Relaxed structures: amorphous Al52Si40Sr8 oxide

A learned potential made each cell by melting and quenching, and set its density. DFT then relaxed only the atoms.

A cell of the glass (Al16O50Si12Sr2), relaxed in r2SCAN:
80
Lattice="10.226 0 0 0 10.226 0 0 0 10.226" pbc="T T T"
O 3.644 9.432 0.264
O 3.001 4.373 0.84
O 7.726 2.947 0.913
O 7.445 5.554 0.87
Al 6.199 6.769 0.894
O 1.016 9.762 0.856
Si 10.146 0.657 1.034
Al 1.52 5.668 1
Al 2.389 8.848 1.342
O 5.25 3.338 1.456
O 6.884 8.295 1.471
O 8.765 10.079 1.492
O 0.42 4.543 1.768
Si 4.272 4.476 1.884
O 2.126 7.035 1.965
O 0.304 1.821 2.127
O 4.954 5.974 2.12
Al 6.721 3.053 2.37
Si 8.119 8.834 2.386
Si 0.196 3.314 2.778
O 9.15 7.733 2.87
O 2.561 9.174 3.089
O 6.648 1.636 3.311
O 3.798 4.296 3.478
O 6.653 4.417 3.528
O 8.961 3.269 3.575
Al 2.243 7.521 3.713
O 7.7 9.593 3.778
O 5.098 9.735 3.754
O 1.322 3.397 3.955
Al 5.059 5.841 3.952
Si 6.406 0.294 4.147
O 3.249 1.634 4.066
Al 3.5 10.152 4.19
Si 2.866 3.137 4.384
Si 8.01 4.359 4.459
Al 9.491 7.19 4.492
O 3.699 6.877 4.578
O 8.971 5.576 4.688
O 6.369 6.564 4.782
O 0.926 7.423 4.776
Sr 8.993 1.419 5.617
O 6.533 0.562 5.762
O 3.22 9.327 5.755
O 3.158 3.552 5.878
O 7.599 3.685 5.859
O 8.367 7.864 5.904
Si 6.918 7.088 6.173
Al 3.88 7.596 6.291
O 0.238 9.834 6.612
O 5.713 8.174 6.661
O 4.362 5.948 6.98
Al 1.922 9.484 6.996
Al 3.067 4.721 7.115
Al 6.228 9.815 7.203
O 1.497 5.392 7.305
O 7.103 5.921 7.312
Al 9.232 8.759 7.272
O 9.253 2.785 7.493
Al 8.06 4.158 7.521
O 2.41 7.801 7.493
O 7.841 9.649 7.919
O 10.071 7.477 8.049
O 2.535 0.283 8.238
Si 1.266 6.739 8.158
Al 5.492 5.455 8.361
O 5.207 0.169 8.53
O 3.934 4.139 8.601
O 6.722 4.064 8.853
Al 10.107 2.866 9.003
Si 3.73 0.303 9.297
O 1.552 3.202 9.256
O 9.115 4.367 9.329
O 5.365 6.568 9.647
Si 3.07 3.272 9.679
O 1.542 6.425 9.709
O 9.686 1.4 9.895
Sr 7.189 0.656 10.03
O 3.725 1.833 9.98
Si 7.741 4.284 10.204

A cell of the glass (Al16O51Si12Sr3), relaxed in r2SCAN:
82
Lattice="10.3477 0 0 0 10.3477 0 0 0 10.3477" pbc="T T T"
O 2.809 8.296 0.013
Al 2.792 6.509 0.172
Al 0.077 4.821 0.348
O 8.892 5.755 0.611
O 10.102 9.754 0.792
O 6.615 10.143 0.76
O 1.629 1.261 0.911
O 1.192 6.189 1.055
Si 1.587 2.824 1.214
O 3.896 5.829 1.439
Sr 7.398 3.806 1.471
Al 4.114 4.042 1.462
Al 1.004 10.289 1.874
O 0.174 3.479 1.952
O 4.37 10.22 2.108
Si 5.944 0.159 2.215
O 2.805 3.217 2.178
O 1.885 8.774 2.492
Al 1.244 7.091 2.578
O 6.229 1.722 2.661
O 5.2 4.249 2.898
Al 3.505 9.148 3.14
Al 4.225 5.945 3.266
O 0.634 0.807 3.351
O 4.648 7.729 3.463
O 6.515 9.594 3.464
O 2.444 6.203 3.592
O 10.198 7.302 3.644
O 8.848 4.713 3.681
Al 10.278 3.695 3.77
Al 5.46 2.728 3.904
O 7.106 7.078 3.911
Al 8.689 6.408 4.079
Si 6.053 8.247 4.27
O 1.218 4.328 4.739
O 3.209 9.871 4.672
O 4.142 2.063 4.794
Si 0.406 0.818 4.926
O 9.672 2.224 5.019
O 4.172 5.354 5.038
O 6.586 3.333 5.214
Si 2.298 5.49 5.181
Al 0.221 7.941 5.345
Si 3.341 0.873 5.521
O 0.009 9.688 5.471
O 1.735 1.361 5.8
O 9.095 6.972 5.822
O 5.639 8.549 5.807
O 1.666 6.988 5.851
Al 8.242 3.059 5.973
Al 5.554 4.648 6.098
O 6.789 5.822 6.478
O 9.067 4.507 6.55
O 2.505 4.967 6.787
O 4.115 0.49 6.926
Si 8.34 5.927 6.881
Al 4.78 9.194 7.211
O 8.083 2.283 7.537
Sr 1.021 3.28 7.581
O 5.141 3.935 7.619
Al 2.64 6.49 7.612
O 3.236 8.313 7.734
O 8.561 6.495 8.375
O 5.868 9.476 8.625
Sr 5.624 1.75 8.689
O 1.383 6.962 8.748
O 0.899 9.577 8.758
Si 8.737 2.485 9.048
Si 2.038 8.46 8.969
O 9.983 1.388 9.121
Al 5.054 4.775 9.145
O 3.701 5.916 9.056
O 8.448 9.683 9.134
O 9.543 3.876 9.317
Si 9.941 10.167 9.597
O 6.616 5.284 9.768
Si 7.849 6.316 9.833
Si 7.012 9.249 9.787
O 7.57 2.233 10.085
O 1.566 3.814 10.242
O 4.784 3.49 10.335
O 7.19 7.727 10.286

A cell of the glass (Al16O50Si12Sr2), relaxed in r2SCAN:
80
Lattice="10.226 0 0 0 10.226 0 0 0 10.226" pbc="T T T"
Al 9.09 0.829 0.19
Al 9.428 6.158 0.211
O 8.184 2.291 0.693
O 0.8 7.06 0.813
O 8.224 7.447 0.752
O 3.256 4.553 0.92
O 5.615 7.646 0.923
O 9.61 4.671 1.194
Si 4.471 8.69 1.199
O 9.365 9.981 1.641
Si 8.884 3.349 1.723
O 3.189 7.759 1.825
Si 8.525 8.484 1.994
O 4.678 9.836 2.312
O 5.15 3.24 2.415
Si 3.756 4.102 2.398
Al 1.037 7.845 2.441
O 9.959 2.395 2.594
O 7.706 3.87 2.762
O 7.275 8.977 2.845
O 9.555 7.648 2.908
O 2.566 3.358 3.108
O 4.174 5.485 3.142
Al 10.206 0.572 3.221
Si 3.438 6.891 3.246
O 1.311 9.498 3.212
Si 6.41 3.091 3.467
O 6.785 1.554 3.583
O 1.843 6.726 3.606
Al 1.015 3.119 3.794
Al 4.695 9.429 3.974
Al 7.334 0.003 4.071
O 4.251 7.788 4.258
O 1.11 1.464 4.388
Sr 8.305 5.702 4.443
O 9.018 0.093 4.548
O 0.389 4.535 4.579
Al 1.932 10.188 4.848
O 6.255 3.892 4.866
O 6.046 9.643 5.119
O 3.665 0.041 5.17
Al 1.108 6.054 5.165
O 9.962 7.004 5.65
O 1.069 9.574 6.172
Al 9.68 10.107 6.244
O 2.326 6.273 6.309
Al 5.525 4.036 6.491
Al 4.9 9.932 6.501
O 4.259 2.754 6.592
O 5 5.617 6.886
O 9.477 1.401 7.039
O 8.196 5.714 6.982
Al 3.699 6.654 7.192
Al 9.28 7.114 7.223
O 8.629 8.902 7.215
O 4.033 8.553 7.451
O 1.608 2.637 7.603
O 6.194 0.063 7.659
Si 3.197 2.437 7.754
O 6.793 3.614 7.759
O 3.495 0.771 8.035
Si 0.055 2.283 8.104
Si 8.066 4.576 8.128
O 9.436 3.685 8.284
Si 7.348 9.288 8.271
O 6.792 7.847 8.637
O 10.142 6.711 8.745
Si 3.283 9.455 8.659
O 3.772 3.379 8.994
O 2.983 6.132 8.975
O 1.889 8.782 8.974
Al 1.498 7.158 9.415
O 0.18 1.482 9.512
Sr 6.099 1.944 9.478
O 7.925 5.435 9.543
O 7.882 10.203 9.505
Si 3.889 4.903 9.704
O 5.395 5.364 9.807
Al 6.581 6.724 9.982
O 4.126 9.516 10.046

A cell of the glass (Al16O51Si12Sr3), relaxed in r2SCAN:
82
Lattice="10.3477 0 0 0 10.3477 0 0 0 10.3477" pbc="T T T"
O 8.481 8.337 0.037
O 8.919 3.709 0.223
Si 9.809 9.193 0.29
Al 7.192 4.259 0.372
O 4.512 0.653 0.56
Si 10.156 4.641 0.74
O 4.842 5.483 0.677
O 0.673 8.278 0.811
O 1.088 3.719 1.043
O 9.684 0.193 1.136
Al 2.673 3.29 1.419
O 5.942 8.722 1.375
O 2.505 6.661 1.479
O 7.366 1.183 1.812
Si 3.929 6.03 1.88
Al 3.981 0.824 2.237
O 9.673 5.186 2.238
O 2.437 1.737 2.255
O 7.201 3.753 2.282
Al 8.88 0.691 2.59
O 3.462 4.518 2.631
O 4.998 2.161 2.743
Si 6.581 2.252 2.734
Si 5.303 8.549 2.823
O 9.711 2.283 2.969
O 4.726 6.967 2.96
O 4.14 9.658 3.037
Al 8.864 3.881 3.101
Sr 0.441 7.412 3.101
Al 1.077 2.029 3.424
O 8.94 9.671 3.638
O 6.321 8.608 4.105
O 7.192 1.941 4.217
O 1.651 3.455 4.218
Si 2.841 4.49 4.213
O 0.939 0.64 4.395
O 2.426 6.016 4.363
O 8.705 4.371 4.736
O 2.022 8.651 4.831
Al 7.864 9.09 4.81
O 3.994 4.151 5.316
O 8.425 7.53 5.426
Si 1.676 10.093 5.464
Al 2.17 7.122 5.667
Sr 5.69 6.913 5.775
Al 7.126 1.547 5.879
O 2.9 0.663 6.05
O 6.413 4.496 6.043
O 0.519 6.663 5.998
Si 8.055 4.198 6.171
O 5.336 2.068 6.319
O 7.53 10.204 6.255
Si 5.025 3.74 6.493
Si 9.372 6.8 6.514
O 3.508 7.178 6.745
O 0.684 9.708 6.729
O 8.082 2.701 6.81
O 5.053 9.799 6.763
Si 4.234 0.802 6.933
O 8.676 5.421 7.059
Al 6.511 9.46 7.667
O 4.621 4.277 7.931
O 9.5 7.738 7.884
O 6.865 7.778 7.861
Si 0.366 8.878 8.053
O 4.012 1.412 8.365
Al 3.355 7.586 8.417
O 1.639 8.1 8.684
Al 7.839 7.207 9.231
O 10.136 9.9 9.15
O 6.544 10.34 9.164
O 2.916 6.094 9.275
O 4.417 8.551 9.292
Al 4.093 4.824 9.54
Sr 8.379 1.515 9.677
Al 4.778 2.023 9.808
O 7.302 5.751 9.896
O 6.274 2.935 9.995
O 0.199 5.842 10.112
O 3.593 3.28 10.3
Al 1.566 6.913 10.297
Al 5.379 9.55 10.299

A cell of the glass (Al16O52Si13Sr2), relaxed in r2SCAN:
83
Lattice="10.3667 0 0 0 10.3667 0 0 0 10.3667" pbc="T T T"
O 3.788 9.554 0.012
O 8.749 6.623 0.134
Si 9.96 5.524 0.153
O 3.866 1.795 0.496
O 1.28 8.614 0.516
Si 9.776 2.66 0.636
Al 4.714 5.957 0.584
Al 2.722 3.188 0.847
Sr 8.959 9.069 1.072
Si 3.846 0.273 1.206
O 1.015 2.466 1.192
O 6.232 6.492 1.404
O 3.893 4.718 1.552
O 0.025 5.371 1.7
O 9.025 2.921 2.035
O 2.468 0.066 2.075
Si 1.758 8.908 2.059
O 5.086 0.282 2.241
O 2.73 7.751 2.604
O 2.767 3.041 2.791
Al 9.396 4.468 2.873
O 0.392 9.171 2.9
Al 1.126 2.338 3.003
Si 6.826 6.545 2.95
O 7.665 8.005 3.142
Si 3.786 4.304 3.155
O 7.933 5.4 3.234
O 5.189 3.692 3.66
O 5.451 6.676 3.783
Si 5.105 0.04 3.879
O 0.378 3.704 3.88
Al 3.855 7.475 3.955
O 3.278 5.434 4.213
O 4.224 9.158 4.224
O 6.654 10.138 4.289
O 0.642 1.206 4.366
Si 7.596 8.869 4.561
Al 0.267 9.759 4.559
O 4.634 1.375 4.681
O 9.004 9.441 5.037
Si 5.216 2.834 5.053
Al 0.336 2.773 5.421
O 6.679 2.733 5.658
O 7.112 7.808 5.704
O 1.009 8.581 5.686
O 3.326 7.354 5.771
O 9.221 3.39 5.937
O 4.181 3.679 6.035
Al 3.764 5.569 6.023
Si 2.435 8.556 6.5
O 2.877 10.082 6.506
O 1.63 2.587 6.61
Si 7.892 3.005 6.735
O 5.381 6.049 6.909
Si 6.406 7.378 7.092
Al 1.896 0.913 7.307
O 2.756 5.14 7.443
O 8.165 1.683 7.569
Al 3.098 3.331 7.65
Sr 9.827 7.992 7.636
O 7.439 4.216 7.67
O 5.782 8.739 7.762
O 0.364 0.283 7.856
Al 5.892 4.699 8.132
O 2.157 8.096 8.076
O 7.538 6.929 8.152
O 3.14 1.618 8.3
O 4.842 3.349 8.505
Al 9.208 0.789 8.552
O 8.261 9.653 8.722
Si 6.612 9.53 8.974
Al 2.26 5.585 9.091
O 5.932 0.593 9.227
Al 4.643 1.723 9.173
O 0.629 6.114 9.403
O 5.8 5.62 9.609
O 2.472 3.944 9.662
Al 2.661 8.343 9.779
O 9.626 3.969 10.038
O 3.347 6.695 10.046
Al 7.101 6.816 9.963
O 9.387 1.287 10.254
O 6.672 8.526 10.255

A cell of the glass (Al16O51Si12Sr3), relaxed in r2SCAN:
82
Lattice="10.3477 0 0 0 10.3477 0 0 0 10.3477" pbc="T T T"
Si 8.119 3.715 0.033
O 9.308 4.825 0.016
O 6.557 4.24 0.362
O 6.907 8.542 0.649
Si 3.811 10.189 0.791
O 4.368 5.103 1.033
Al 8.527 9.362 0.987
O 1.587 2.143 1.141
O 4.138 8.671 1.175
O 8.482 2.834 1.322
O 1.405 5.389 1.281
O 9.526 8.156 1.691
Al 5.651 8.254 1.878
Al 5.323 3.775 1.984
Al 2.938 5.224 2.106
O 3.763 0.738 2.21
O 6.018 2.111 2.319
O 8.332 0.178 2.409
Al 2.561 2.093 2.574
Sr 9.703 4.797 2.629
Al 7.804 1.99 2.686
O 3.546 3.546 2.685
O 6.019 6.865 2.749
O 6.05 9.538 3.048
Al 10.153 8.565 3.195
Al 5.271 0.877 3.411
O 3.053 6.466 3.446
O 6.107 4.372 3.453
O 0.902 9.829 3.501
Si 7.53 9.914 3.717
O 8.754 2.889 3.896
Si 6.368 5.879 3.95
O 1.656 1.953 4.164
O 0.124 7.121 4.186
O 1.292 4.632 4.329
O 8.494 8.744 4.315
O 7.021 0.933 4.367
O 7.929 5.989 4.383
Al 1.653 6.285 4.592
Si 0.95 0.519 4.725
O 4.381 1.323 4.848
Al 3.974 7.202 4.923
O 9.762 0.875 5.136
Al 8.931 7.159 5.144
O 4.277 8.869 5.075
O 5.351 6.118 5.204
Si 9.081 2.383 5.409
Al 1.495 3.347 5.472
Al 3.726 10.336 5.788
O 1.938 0.009 5.893
Sr 5.21 3.476 5.861
O 2.545 6.886 5.95
O 10.273 3.156 6.144
O 7.691 2.764 6.291
O 2.785 3.41 6.694
O 9.316 6.989 6.771
O 8.6 0.796 7.503
O 4.05 10.254 7.552
Si 7.618 1.993 7.752
O 6.056 1.525 7.939
Sr 2.274 8.412 7.888
O 10.305 9.055 8.034
Si 9.639 7.583 8.234
Si 2.938 3.696 8.333
Si 5.302 0.194 8.528
O 4.422 4.403 8.485
O 6.238 9.207 8.483
Al 9.722 0.237 8.679
O 8.002 3.015 8.931
O 1.729 4.541 8.916
O 0.625 1.371 9.004
O 8.246 7.573 9.05
O 0.454 6.826 9.054
O 3.027 2.316 9.212
O 5.731 6.772 9.417
Si 6.752 7.998 9.423
Al 5.244 5.169 9.851
Si 1.83 1.522 10.007
Al 0.649 5.35 10.006
O 8.78 0.014 10.057
O 4.947 0.414 10.109
O 2.418 10.327 10.323
